Relaxed structures from a DFT study of one CO molecule in amorphous SiBCN with 8% H (modelled as Si28B24N54C8H10)

They can include metastable forms, forms that only their symmetry keeps from distorting, and reference structures, such as a clean host or a free molecule. Many lattices were held, and may come from another functional. Learned potentials proposed many of the starting structures, and made any amorphous part.

A cell of the film with one added CO (24 B, 9 C, 10 H, 54 N, 1 O and 28 Si atoms), relaxed in r2SCAN+rVV10:
126
Lattice="10.8446 0.0363 -0.2325 0.0377 11.1321 0.0623 -0.2344 0.0622 10.9848" pbc="T T T"
N 6.096 0.548 0.025
N 4.596 4.021 0.09
H 8.727 0.939 0.197
N 3.777 1.122 0.239
N 8 6.859 0.158
B 2.162 7.254 0.246
Si 3.316 2.878 0.361
C 7.35 4.071 0.54
N 3.6 7.663 0.487
N 8.311 1.794 0.557
H 0.181 7.786 0.702
B 5.813 4.554 0.851
N 1.141 8.08 0.881
C 1.522 11.138 1.056
B 6.211 9.018 1.285
Si 5.19 0.33 1.451
N 5.737 5.721 1.732
Si 7.259 6.702 1.675
N 5.052 9.784 1.732
Si 1.23 9.524 1.893
N 2.673 2.635 2.003
B 8.085 4.299 1.995
Si 3.911 8.477 2.07
Si 1.653 1.252 2.22
Si 7.757 1.675 2.193
N 6.955 8.29 2.276
N 6.066 1.185 2.61
N 8.225 5.644 2.561
N 8.598 0.32 2.716
H 2.711 5.2 2.837
N 2.651 9.278 2.828
N 8.365 3.179 2.881
H 8.064 10.642 2.995
N 0.007 9.723 3.101
Si 4.887 5.735 3.232
Si 10.163 0.155 3.315
N 0.363 1.504 3.323
N 3.51 4.763 3.293
N 4.415 7.375 3.343
Si 3.3 3.108 3.596
B 6.699 8.353 3.712
Si 5.339 0.901 4.21
Si 7.649 5.8 4.163
B 2.821 9.933 4.157
C 3.61 0.118 4.409
N 6.042 5.121 4.423
B 0.641 2.389 4.474
N 4.738 2.577 4.465
N 7.397 7.433 4.529
N 5.687 9.068 4.5
Si 8.794 3.38 4.591
B 4.641 8.092 4.608
N 2.066 2.633 4.737
Si 0.088 9.228 4.81
N 8.874 5.069 5.035
H 10.412 6.988 4.97
N 10.438 2.937 5.134
C 10.05 10.843 5.132
N 10.091 7.92 5.214
N 7.334 2.834 5.327
Si 5.808 3.661 5.324
C 1.841 9.056 5.27
N 6.716 11.131 5.276
H 6.99 7.461 5.465
B 6.083 9.864 5.625
Si 2.781 1.302 5.707
H 2.659 4.027 5.688
N 3.986 7.851 5.847
Si 8.397 10.868 5.851
B 2.533 7.826 5.999
H 7.439 2.2 6.106
N 2.918 4.864 6.219
B 9.097 7.977 6.232
N 1.467 0.322 6.309
B 8.939 5.344 6.435
B 2.088 10.113 6.356
Si 10.641 0.692 6.607
N 8.481 9.257 6.625
Si 10.684 3.519 6.887
B 1.857 5.544 6.924
N 8.824 0.92 6.997
N 5.117 3.814 6.96
N 8.762 6.696 6.952
N 5.909 9.394 7.041
N 9.128 4.128 7.249
B 3.911 4.621 7.23
N 2.14 6.971 7.179
Si 4.37 8.743 7.289
N 3.134 9.929 7.31
H 5.706 0.614 7.535
C 3.418 1.807 7.476
B 4.911 2.446 7.465
N 6.049 1.567 7.653
N 0.903 4.75 7.735
N 0.319 2.054 7.861
Si 7.42 9.314 7.924
Si 7.684 1.31 8.245
B 3.2 6.746 8.203
Si 3.266 0.113 8.268
B 8.193 6.66 8.265
C -0.046 10.38 8.392
B 8.381 4.046 8.473
Si 1.843 2.054 8.662
C 3.485 5.243 8.685
N 4.064 7.812 8.678
N 7.978 5.367 8.927
N 7.705 7.905 8.878
O 10.662 9.554 8.887
N 7.5 10.748 8.958
N 8.018 2.796 9.205
Si 1.815 4.841 9.299
N 4.609 10.922 9.319
N 1.974 0.46 9.393
B 4.418 5.034 9.924
N 1.95 3.217 9.998
Si 6.149 10.474 9.961
N 5.47 6.022 10.082
B 4.601 0.711 10.326
Si 4.692 7.609 10.265
B 7.312 7.949 10.257
Si 7.12 5.546 10.356
N 1.417 6.123 10.46
H 0.402 6.119 10.595
B 7.703 2.891 10.673
C 6.114 8.815 10.722
B 2.149 0.441 10.84

A cell of the film with one added CO (24 B, 9 C, 10 H, 54 N, 1 O and 28 Si atoms), relaxed in r2SCAN+rVV10:
126
Lattice="10.8446 0.0363 -0.2325 0.0377 11.1321 0.0623 -0.2344 0.0622 10.9848" pbc="T T T"
N 6.141 0.536 0.011
N 4.599 4.033 0.098
H 8.749 0.967 0.167
N 3.841 1.128 0.25
N 8.014 6.861 0.154
B 2.178 7.253 0.229
Si 3.34 2.859 0.4
N 8.331 1.819 0.53
C 7.35 4.074 0.534
N 3.614 7.662 0.488
H 0.187 7.758 0.686
O 10.784 4.315 0.908
B 5.818 4.552 0.854
N 1.144 8.065 0.854
C 1.691 11.093 1.162
B 6.219 9.021 1.282
Si 5.204 0.33 1.417
N 5.751 5.714 1.74
Si 7.272 6.699 1.673
N 5.054 9.785 1.731
Si 1.25 9.484 1.881
B 8.081 4.285 1.994
N 2.798 2.572 2.068
Si 3.926 8.463 2.071
Si 7.759 1.664 2.153
C 0.339 4.441 2.193
N 6.962 8.288 2.275
Si 1.998 1.054 2.484
N 8.617 0.29 2.584
N 6.064 1.192 2.59
N 8.238 5.631 2.553
N 8.366 3.157 2.883
N 2.634 9.167 2.873
H 8.097 10.628 2.951
H 2.68 5.293 3.061
N 0.009 9.684 3.068
Si 10.178 0.138 3.214
Si 4.915 5.734 3.244
N 0.484 1.422 3.339
N 4.452 7.37 3.346
N 3.52 4.8 3.356
Si 3.318 3.147 3.625
B 6.688 8.336 3.709
Si 5.326 0.916 4.174
Si 7.68 5.774 4.158
B 2.749 9.877 4.155
C 3.448 0.189 4.253
N 6.073 5.098 4.428
B 0.673 2.328 4.452
N 4.739 2.571 4.489
N 7.379 7.404 4.524
N 5.68 9.064 4.506
Si 8.785 3.326 4.603
B 4.631 8.094 4.611
N 2.055 2.691 4.757
Si 0.044 9.248 4.792
H 10.401 7 4.927
N 8.93 5.026 5.011
C 9.987 10.871 5.031
N 10.411 2.72 5.218
N 10.062 7.924 5.179
N 7.329 2.824 5.349
Si 5.81 3.656 5.344
C 1.789 9.091 5.297
N 6.669 11.146 5.265
H 6.961 7.421 5.455
B 6.072 9.866 5.625
Si 2.733 1.343 5.738
H 2.633 4.065 5.705
N 3.945 7.891 5.839
Si 8.386 10.857 5.828
B 2.494 7.86 6.017
H 7.408 2.149 6.095
N 2.905 4.892 6.244
B 9.078 7.973 6.202
N 1.375 0.377 6.294
Si 10.543 0.981 6.328
B 8.95 5.337 6.415
B 2.001 10.167 6.382
N 8.458 9.251 6.589
N 8.745 6.686 6.923
N 8.82 0.923 6.959
Si 10.696 3.558 6.987
N 5.104 3.814 6.967
B 1.852 5.58 6.951
N 5.894 9.402 7.04
N 9.121 4.135 7.244
B 3.906 4.634 7.242
N 2.125 7.003 7.198
Si 4.337 8.788 7.283
N 3.108 9.992 7.28
H 5.696 0.615 7.55
C 3.395 1.805 7.488
B 4.896 2.443 7.473
N 6.041 1.569 7.654
N 0.898 4.793 7.77
N 0.287 2.075 7.912
Si 7.422 9.315 7.908
Si 7.692 1.31 8.226
B 8.186 6.659 8.245
B 3.193 6.772 8.215
Si 3.252 0.124 8.307
B 8.365 4.054 8.466
Si 1.797 2.02 8.726
C 3.494 5.263 8.691
N 4.052 7.847 8.676
N 7.967 5.374 8.916
N 7.712 7.906 8.864
N 7.511 10.749 8.93
N 8.009 2.805 9.184
Si 1.843 4.834 9.323
N 4.63 10.923 9.31
N 1.995 0.456 9.448
B 4.423 5.048 9.935
Si 6.172 10.469 9.945
N 1.966 3.217 10.03
N 5.473 6.039 10.081
B 7.324 7.951 10.249
B 4.641 0.719 10.313
Si 4.698 7.625 10.257
Si 7.12 5.555 10.353
N 1.439 6.144 10.431
H 0.42 6.166 10.521
B 7.705 2.907 10.651
C 6.128 8.818 10.718
B 2.195 0.419 10.894

A cell of the film with one added CO (24 B, 9 C, 10 H, 54 N, 1 O and 28 Si atoms), relaxed in r2SCAN+rVV10:
126
Lattice="10.8446 0.0363 -0.2325 0.0377 11.1321 0.0623 -0.2344 0.0622 10.9848" pbc="T T T"
N 6.231 0.519 0.047
N 4.544 4.146 0.081
N 8.001 6.899 0.149
H 8.748 1.023 0.17
B 2.172 7.296 0.241
Si 3.355 2.895 0.348
N 4.054 1.337 0.365
N 8.364 1.887 0.545
C 7.31 4.115 0.532
N 3.592 7.736 0.478
H 0.173 7.807 0.671
B 5.774 4.631 0.832
C 1.229 0.012 0.933
N 1.127 8.104 0.874
B 6.207 9.081 1.277
Si 5.224 0.435 1.433
N 5.72 5.797 1.718
Si 7.245 6.753 1.662
N 5.064 9.863 1.732
Si 1.183 9.516 1.912
N 2.583 2.678 1.968
B 8.048 4.325 1.987
Si 1.523 1.341 2.066
C 0.054 5.187 2.129
Si 3.911 8.575 2.057
Si 7.749 1.706 2.158
N 6.951 8.339 2.268
N 8.191 5.671 2.549
N 8.569 0.3 2.577
N 6.085 1.252 2.634
H 2.725 5.219 2.78
N 2.638 9.394 2.799
N 8.352 3.205 2.88
N 10.802 9.731 2.859
H 8.008 10.679 2.965
Si 10.104 0.14 3.23
N 3.515 4.777 3.242
O 0.491 5.343 3.172
Si 4.866 5.794 3.215
N 0.326 1.508 3.273
N 4.368 7.435 3.332
Si 3.258 3.128 3.566
B 6.7 8.388 3.703
Si 5.334 0.947 4.21
Si 7.636 5.819 4.153
B 2.795 10.017 4.16
C 3.611 0.164 4.442
B 0.625 2.362 4.438
N 6.018 5.165 4.412
N 4.687 2.616 4.465
N 7.391 7.454 4.517
N 5.688 9.097 4.495
Si 8.742 3.369 4.597
B 4.616 8.15 4.597
N 2.018 2.67 4.712
Si 0.054 9.285 4.818
N 8.879 5.064 5.008
H 10.428 7.037 4.965
C 9.991 10.908 5.047
N 10.384 2.777 5.197
N 10.084 7.959 5.214
N 7.277 2.866 5.328
Si 5.757 3.708 5.308
C 1.808 9.156 5.27
N 6.711 11.167 5.272
H 6.975 7.484 5.448
B 6.07 9.904 5.617
Si 2.763 1.351 5.715
H 2.617 4.109 5.66
N 3.945 7.937 5.833
Si 8.388 10.887 5.844
B 2.496 7.918 5.988
H 7.333 2.207 6.091
N 2.881 4.932 6.207
B 9.08 8.007 6.217
N 1.38 0.422 6.289
Si 10.545 1.019 6.328
B 8.913 5.375 6.409
B 2.012 10.213 6.379
N 8.462 9.283 6.602
N 5.076 3.861 6.946
B 1.832 5.63 6.919
N 8.73 6.72 6.925
N 8.828 0.962 6.967
Si 10.667 3.616 6.957
N 5.881 9.444 7.036
N 9.089 4.167 7.232
B 3.878 4.681 7.214
N 2.11 7.053 7.166
Si 4.329 8.826 7.277
N 3.088 10.022 7.318
H 5.687 0.662 7.529
C 3.384 1.856 7.502
B 4.887 2.496 7.468
N 6.031 1.617 7.635
N 0.878 4.844 7.746
N 0.279 2.139 7.878
Si 7.407 9.348 7.904
Si 7.68 1.344 8.223
B 8.171 6.693 8.246
B 3.171 6.824 8.189
Si 3.273 0.168 8.31
B 8.343 4.087 8.464
Si 1.807 2.119 8.638
C 3.468 5.317 8.661
N 4.032 7.888 8.669
N 7.955 5.407 8.917
N 7.696 7.94 8.861
N 7.487 10.783 8.913
N 7.989 2.84 9.185
N 1.891 0.493 9.339
Si 1.824 4.887 9.308
N 4.612 11.027 9.365
B 4.393 5.119 9.911
Si 6.157 10.497 9.948
N 1.957 3.249 9.985
N 5.461 6.092 10.055
B 7.303 7.984 10.244
Si 7.101 5.595 10.348
Si 4.683 7.673 10.25
B 4.709 0.822 10.385
N 1.43 6.159 10.472
B 1.501 0.238 10.599
B 7.69 2.951 10.658
H 0.424 6.115 10.655
C 6.106 8.845 10.71

A cell of the film with one added CO (24 B, 9 C, 10 H, 54 N, 1 O and 28 Si atoms), relaxed in r2SCAN+rVV10:
126
Lattice="10.8446 0.0363 -0.2325 0.0377 11.1321 0.0623 -0.2344 0.0622 10.9848" pbc="T T T"
N 6.238 0.457 0.124
H 8.75 0.962 0.242
N 4.549 4.085 0.161
N 8.003 6.841 0.212
N 4.061 1.278 0.443
Si 3.36 2.834 0.428
B 2.176 7.219 0.35
N 8.368 1.826 0.617
C 7.319 4.057 0.604
N 3.595 7.674 0.565
H 0.186 7.69 0.847
B 5.783 4.568 0.912
N 1.141 8.003 1.021
C 1.286 11.069 1.083
B 6.212 9.02 1.353
Si 5.232 0.376 1.51
Si 7.261 6.692 1.733
N 5.732 5.733 1.797
N 5.072 9.804 1.811
N 2.59 2.613 2.046
Si 1.194 9.442 2.01
B 8.071 4.269 2.057
Si 3.918 8.518 2.142
Si 1.536 1.271 2.154
Si 7.757 1.648 2.232
N 6.959 8.278 2.34
N 8.221 5.615 2.612
N 8.578 0.242 2.652
N 6.091 1.197 2.708
H 2.714 5.164 2.836
N 2.651 9.34 2.893
N 10.806 9.669 2.945
N 8.362 3.145 2.951
H 8.016 10.614 3.025
Si 10.108 0.08 3.312
N 3.502 4.729 3.315
Si 4.868 5.735 3.287
N 0.334 1.443 3.356
N 4.375 7.374 3.411
Si 3.258 3.077 3.64
B 6.705 8.325 3.775
Si 7.65 5.755 4.213
B 2.802 9.964 4.249
Si 5.339 0.896 4.284
C 3.62 0.11 4.528
B 0.629 2.301 4.519
N 4.69 2.566 4.534
N 6.027 5.104 4.478
N 7.396 7.388 4.586
N 5.694 9.03 4.574
Si 8.752 3.308 4.667
B 4.62 8.087 4.678
N 2.023 2.618 4.788
Si 0.053 9.229 4.904
H 10.425 6.979 5.05
N 8.889 5.003 5.078
C 9.989 10.847 5.129
N 10.389 2.722 5.275
N 10.082 7.902 5.299
N 6.706 11.114 5.341
N 7.283 2.808 5.399
Si 5.764 3.652 5.38
C 1.806 9.101 5.356
H 6.965 7.405 5.51
H 2.619 4.048 5.741
B 6.062 9.852 5.688
Si 2.766 1.298 5.789
N 3.942 7.88 5.912
Si 8.38 10.831 5.913
B 2.493 7.859 6.068
H 7.344 2.156 6.168
N 2.881 4.873 6.286
B 9.051 7.942 6.275
N 1.388 0.375 6.354
Si 10.551 0.937 6.421
B 8.911 5.311 6.48
B 2.002 10.16 6.467
N 8.428 9.217 6.659
N 8.825 0.897 7.043
Si 10.666 3.547 7.031
N 5.081 3.804 7.019
B 1.832 5.566 7.002
N 8.711 6.657 6.989
N 5.858 9.407 7.109
N 2.107 6.992 7.246
N 9.09 4.107 7.305
B 3.881 4.622 7.292
Si 4.316 8.772 7.357
N 3.074 9.964 7.409
B 4.889 2.44 7.542
H 5.687 0.604 7.597
C 3.385 1.802 7.577
N 6.032 1.558 7.707
N 0.878 4.777 7.827
N 0.276 2.071 7.963
Si 7.381 9.288 7.969
Si 7.678 1.281 8.297
B 8.147 6.63 8.308
B 3.171 6.762 8.27
Si 3.279 0.117 8.389
C 0.057 9.412 8.427
B 8.338 4.025 8.533
Si 1.809 2.063 8.718
C 3.468 5.256 8.74
N 4.027 7.83 8.749
N 7.661 7.873 8.918
N 7.941 5.344 8.982
N 7.487 10.718 8.985
N 7.989 2.778 9.257
O -0.156 8.695 9.285
N 1.906 0.444 9.429
Si 1.824 4.827 9.389
N 4.619 10.972 9.44
B 4.393 5.059 9.991
Si 6.16 10.436 10.025
N 1.96 3.19 10.066
N 5.458 6.035 10.132
Si 4.68 7.614 10.331
B 7.294 7.922 10.308
Si 7.097 5.535 10.418
B 4.716 0.764 10.462
N 1.428 6.101 10.552
B 1.525 0.182 10.692
B 7.693 2.89 10.73
H 0.411 6.105 10.677
C 6.103 8.786 10.786

A cell of the film (24 B, 8 C, 10 H, 54 N and 28 Si atoms), relaxed in r2SCAN+rVV10:
124
Lattice="10.8446 0.0363 -0.2325 0.0377 11.1321 0.0623 -0.2344 0.0622 10.9848" pbc="T T T"
N 6.128 0.539 0.021
N 4.603 4.029 0.095
H 8.734 0.956 0.169
N 8.014 6.861 0.151
N 3.823 1.125 0.255
B 2.177 7.244 0.251
Si 3.333 2.868 0.385
N 8.324 1.812 0.531
C 7.357 4.074 0.533
N 3.614 7.662 0.493
H 0.191 7.765 0.698
B 5.823 4.548 0.857
N 1.149 8.067 0.868
C 1.627 11.104 1.12
B 6.222 9.018 1.285
Si 5.198 0.329 1.434
N 5.756 5.712 1.74
Si 7.277 6.696 1.673
N 5.06 9.783 1.737
Si 1.25 9.493 1.888
N 2.745 2.603 2.041
B 8.101 4.284 1.99
Si 3.926 8.467 2.077
Si 7.752 1.664 2.157
N 6.964 8.283 2.275
Si 1.86 1.132 2.372
N 8.596 0.281 2.589
N 6.059 1.195 2.601
N 8.248 5.63 2.551
N 8.372 3.155 2.882
H 2.719 5.24 2.909
N 2.646 9.209 2.864
H 8.066 10.634 2.974
N 0.007 9.693 3.07
Si 10.154 0.134 3.221
Si 4.914 5.732 3.243
N 0.427 1.451 3.322
N 3.525 4.782 3.33
N 4.443 7.367 3.348
Si 3.314 3.127 3.612
B 6.698 8.332 3.711
Si 5.327 0.907 4.194
Si 7.683 5.77 4.155
B 2.775 9.905 4.164
C 3.521 0.157 4.336
N 6.071 5.1 4.428
B 0.663 2.327 4.455
N 4.734 2.572 4.488
N 7.391 7.4 4.523
N 5.692 9.055 4.508
Si 8.782 3.325 4.603
B 4.635 8.093 4.613
N 2.052 2.67 4.744
Si 0.053 9.252 4.795
H 10.406 7.006 4.931
N 8.929 5.023 5.012
C 9.991 10.873 5.037
N 10.411 2.726 5.222
N 10.068 7.929 5.185
N 7.325 2.823 5.348
Si 5.805 3.656 5.342
C 1.796 9.094 5.292
N 6.688 11.138 5.268
H 6.974 7.417 5.454
B 6.079 9.862 5.626
Si 2.749 1.328 5.735
H 2.634 4.061 5.701
N 3.949 7.891 5.841
Si 8.391 10.854 5.835
B 2.498 7.863 6.013
H 7.401 2.148 6.094
N 2.901 4.887 6.243
B 9.083 7.975 6.207
N 1.381 0.376 6.294
Si 10.549 0.978 6.334
B 8.949 5.337 6.416
B 2.004 10.163 6.383
N 8.462 9.251 6.598
N 8.749 6.686 6.924
N 8.826 0.922 6.965
Si 10.694 3.559 6.988
N 5.102 3.816 6.969
B 1.85 5.579 6.951
N 5.894 9.405 7.043
N 9.118 4.134 7.245
B 3.901 4.633 7.244
N 2.127 7.003 7.196
Si 4.338 8.788 7.285
N 3.101 9.982 7.292
H 5.698 0.615 7.545
C 3.396 1.807 7.489
B 4.896 2.444 7.474
N 6.042 1.569 7.652
N 0.894 4.796 7.773
N 0.29 2.077 7.91
Si 7.421 9.316 7.912
Si 7.693 1.309 8.227
B 8.186 6.659 8.245
B 3.193 6.774 8.214
Si 3.255 0.123 8.303
B 8.361 4.053 8.465
Si 1.805 2.023 8.711
C 3.486 5.265 8.696
N 4.053 7.845 8.678
N 7.965 5.373 8.915
N 7.71 7.906 8.864
N 7.508 10.751 8.936
N 8.009 2.804 9.185
Si 1.836 4.836 9.33
N 4.626 10.925 9.315
N 1.993 0.457 9.437
B 4.422 5.049 9.935
N 1.96 3.215 10.022
Si 6.168 10.474 9.951
N 5.472 6.038 10.081
B 7.323 7.951 10.249
B 4.63 0.716 10.323
Si 4.697 7.626 10.26
Si 7.119 5.555 10.351
N 1.436 6.104 10.49
H 0.424 6.085 10.643
B 7.705 2.903 10.652
C 6.128 8.819 10.72
B 2.183 0.424 10.876

A cell of the film with one added CO (24 B, 9 C, 10 H, 54 N, 1 O and 28 Si atoms), relaxed in r2SCAN+rVV10:
126
Lattice="11.104 -0.0794 -0.009 -0.0814 11.1302 0.3757 -0.0096 0.3697 10.8631" pbc="T T T"
Si 5.937 3.83 0.319
N 5.605 5.485 0.301
N 10.893 7.179 0.251
C 2.478 7.534 0.475
N 3.842 10.148 0.516
N 9.081 8.941 0.558
B 8.116 7.819 0.724
N 10.783 3.31 0.753
N 2.264 4.775 0.787
N 10.939 10.317 1.159
H 5.473 5.828 1.26
B 2.196 6.141 1.26
Si 5.731 8.336 1.263
B 9.465 10.143 1.293
C 2.136 1.723 1.376
Si 3.915 2.252 1.395
Si 1.314 3.407 1.439
B 4.816 10.806 1.428
Si 2.927 9.003 1.597
N 8.946 0.022 1.78
Si 10.686 6.45 1.804
N 7.149 7.494 1.805
N 4.613 0.792 1.876
N 6.115 3.348 1.926
B 9.955 3.622 1.926
C 6.005 10.004 1.92
N 9.559 4.999 2.17
N 1.259 6.349 2.386
B 0.467 9.947 2.365
C 4.306 8.2 2.495
N 1.913 10.018 2.614
B 5.055 4.2 2.724
Si 2.077 0.539 2.833
N 3.889 3.364 2.764
N 9.908 7.487 2.826
Si 7.358 10.72 2.884
B 6.968 2.802 2.966
N 9.904 2.616 3.105
B 5.033 9.426 3.11
B 8.464 5.062 3.211
N 5.239 5.461 3.18
Si 10.025 0.105 3.269
B 0.176 2.314 3.333
N 1.147 3.387 3.251
B 9.574 8.771 3.364
N 0.467 0.959 3.472
N 10.645 9.673 3.487
Si 4.912 0.676 3.605
C 6.764 1.222 3.588
N 7.811 3.814 3.596
Si 7.318 7.455 3.596
Si 4.448 6.813 3.72
B 1.491 6.561 3.794
C 8.134 9.07 3.888
Si 2.756 2.951 3.958
B 9.832 6.598 3.972
N 3.186 1.21 4.078
N 8.426 6.174 4.168
N 4.891 10.093 4.407
N 2.832 6.56 4.516
N 8.93 0.107 4.626
Si 9.112 3.124 4.574
C 0.148 6.371 4.634
N 5.859 7.546 4.561
B 7.83 1.118 4.741
H 5.972 4.068 4.995
B 8.112 9.954 5.131
Si 0.632 4.584 5.167
N 2.323 3.901 5.329
Si 5.645 8.942 5.538
N 8.145 2.183 5.658
N 10.24 3.822 5.67
N 5.953 3.574 5.895
Si 2.873 5.44 5.857
H 0.763 9.176 6.123
N 7.093 9.725 6.118
B 7.33 3.194 6.309
Si 0.139 6.927 6.446
O 0.882 1.474 6.585
N 4.344 5.377 6.678
N 1.212 5.535 6.767
B 5.079 4.079 6.882
H 8.913 6.703 6.868
N 4.798 8.287 6.87
N 0.716 8.518 6.901
C 1.023 0.422 6.983
H 7.067 10.236 6.996
Si 9.654 4.501 7.22
N 9.778 6.241 7.154
N 7.99 4.011 7.361
H 4.133 8.883 7.368
Si 4.89 6.729 7.633
H 4.592 1.015 7.856
B 1.046 4.842 8.099
N 5.353 3.529 8.22
N 10.883 4.116 8.455
Si 6.791 4.485 8.548
N 6.324 6.202 8.479
Si 1.173 8.982 8.54
N 4.276 1.25 8.798
N 2.26 5.093 8.827
B 2.436 6.518 8.861
N 3.727 7.047 8.855
N 2.83 9.64 9.01
N 1.252 7.346 9.133
B 4.669 2.608 9.168
H 8.532 7.528 9.606
N 11.018 9.607 9.605
H 9.371 1.41 9.705
N 10.389 1.486 9.67
N 1.787 0.648 9.934
Si 11.014 3.104 9.913
Si 3.183 11.099 9.89
Si 3.722 8.36 9.965
N 1.607 3.048 10.073
N 7.279 3.966 10.11
Si 6.33 6.93 10.082
Si 2.803 4.283 10.207
N 7.968 7.33 10.431
N 5.407 8.399 10.418
Si 0.131 11.238 10.397
H 8.097 4.449 10.495
C 4.373 3.316 10.577
B 1.125 7.598 10.553
B 10.299 8.803 10.678
B 1.887 1.819 10.772

A cell of the film with one added CO (24 B, 9 C, 10 H, 54 N, 1 O and 28 Si atoms), relaxed in r2SCAN+rVV10:
126
Lattice="11.104 -0.0794 -0.009 -0.0814 11.1302 0.3757 -0.0096 0.3697 10.8631" pbc="T T T"
Si 5.94 3.829 0.319
N 5.597 5.484 0.294
N 10.895 7.178 0.255
C 2.48 7.534 0.473
N 3.843 10.15 0.501
N 9.081 8.934 0.559
B 8.116 7.813 0.722
N 10.787 3.316 0.757
N 2.273 4.774 0.789
N 10.939 10.307 1.153
H 5.458 5.826 1.253
B 2.201 6.139 1.262
Si 5.732 8.33 1.264
B 9.466 10.136 1.295
C 2.136 1.717 1.379
Si 3.915 2.245 1.395
Si 1.319 3.404 1.44
B 4.817 10.802 1.422
Si 2.928 9.005 1.592
N 8.949 0.019 1.779
Si 10.686 6.445 1.806
N 7.149 7.485 1.802
N 4.615 0.787 1.872
N 6.121 3.348 1.925
B 9.959 3.622 1.931
C 6.004 9.998 1.918
N 9.559 4.998 2.174
N 1.261 6.346 2.386
B 0.468 9.943 2.36
C 4.304 8.197 2.49
N 1.914 10.016 2.61
B 5.058 4.194 2.722
Si 2.077 0.534 2.838
N 3.894 3.356 2.767
N 9.909 7.481 2.828
Si 7.36 10.716 2.88
B 6.971 2.799 2.967
N 9.91 2.616 3.108
B 5.032 9.423 3.106
B 8.465 5.058 3.216
N 5.238 5.458 3.173
Si 10.026 0.099 3.272
B 0.181 2.311 3.337
N 1.153 3.384 3.255
B 9.575 8.767 3.361
N 0.468 0.956 3.481
N 10.648 9.669 3.484
Si 4.913 0.67 3.603
C 6.764 1.22 3.587
N 7.815 3.81 3.601
Si 7.318 7.45 3.594
Si 4.448 6.809 3.716
B 1.492 6.555 3.794
C 8.135 9.065 3.879
Si 2.761 2.942 3.962
B 9.832 6.594 3.974
N 3.19 1.204 4.076
N 8.427 6.171 4.171
N 4.887 10.088 4.401
N 2.833 6.55 4.514
N 8.926 0.101 4.621
Si 9.116 3.117 4.578
C 0.151 6.367 4.636
N 5.858 7.541 4.555
B 7.829 1.112 4.741
H 5.98 4.066 4.995
B 8.108 9.948 5.125
Si 0.636 4.577 5.168
N 2.324 3.889 5.338
Si 5.645 8.938 5.532
N 8.145 2.177 5.66
N 10.25 3.808 5.677
N 5.959 3.573 5.896
Si 2.876 5.433 5.858
H 0.777 9.189 6.14
N 7.089 9.72 6.106
B 7.335 3.189 6.311
Si 0.144 6.928 6.447
N 4.347 5.374 6.677
N 1.219 5.537 6.77
B 5.083 4.077 6.881
H 8.918 6.697 6.866
N 4.796 8.284 6.862
N 0.721 8.525 6.913
H 7.048 10.236 6.982
Si 9.662 4.496 7.225
N 9.784 6.239 7.154
N 7.995 4.008 7.362
H 4.134 8.882 7.36
Si 4.892 6.729 7.628
H 4.518 1.046 7.82
B 1.056 4.84 8.1
N 5.356 3.527 8.22
N 10.892 4.118 8.46
Si 6.794 4.484 8.547
N 6.325 6.201 8.475
Si 1.172 8.944 8.562
N 4.245 1.263 8.78
N 2.276 5.081 8.823
B 2.447 6.505 8.864
N 3.729 7.052 8.851
N 2.813 9.641 9.002
N 1.252 7.317 9.145
C 6.951 11.176 9.076
B 4.66 2.611 9.163
H 8.531 7.526 9.601
N 11.021 9.604 9.6
O 7.345 0.533 9.678
N 10.38 1.495 9.701
N 1.777 0.651 9.928
H 9.374 1.433 9.856
Si 11.019 3.107 9.919
Si 3.167 11.105 9.879
Si 3.723 8.365 9.962
N 1.61 3.051 10.084
N 7.284 3.975 10.111
Si 6.328 6.927 10.077
Si 2.812 4.278 10.211
N 7.967 7.328 10.427
N 5.41 8.401 10.414
Si 0.125 11.243 10.393
H 8.098 4.464 10.495
C 4.38 3.309 10.579
B 1.127 7.584 10.563
B 10.3 8.801 10.68
B 1.883 1.816 10.775
